Relaxed crystal structures

BaMo2TeO9 (P21), relaxed in r2SCAN+rVV10:
{"group": "P2_1", "cell": {"a": 5.491, "b": 7.44, "c": 8.803, "beta": 90.64}, "sites": [["Ba", "2a", 0.2254, 0, 0.4336], ["Mo", "2a", 0.2765, 0.5272, 0.2717], ["Mo", "2a", 0.2876, 0.7041, 0.8248], ["Te", "2a", 0.1237, 0.2641, 0.9215], ["O", "2a", 0.0095, 0.1476, 0.6954], ["O", "2a", 0.04, 0.4835, 0.8313], ["O", "2a", 0.0516, 0.3451, 0.13], ["O", "2a", 0.2081, 0.6846, 0.0583], ["O", "2a", 0.2141, 0.7187, 0.6314], ["O", "2a", 0.2751, 0.3739, 0.4211], ["O", "2a", 0.4677, 0.9101, 0.8568], ["O", "2a", 0.4794, 0.0486, 0.1669], ["O", "2a", 0.4827, 0.6887, 0.335]]}
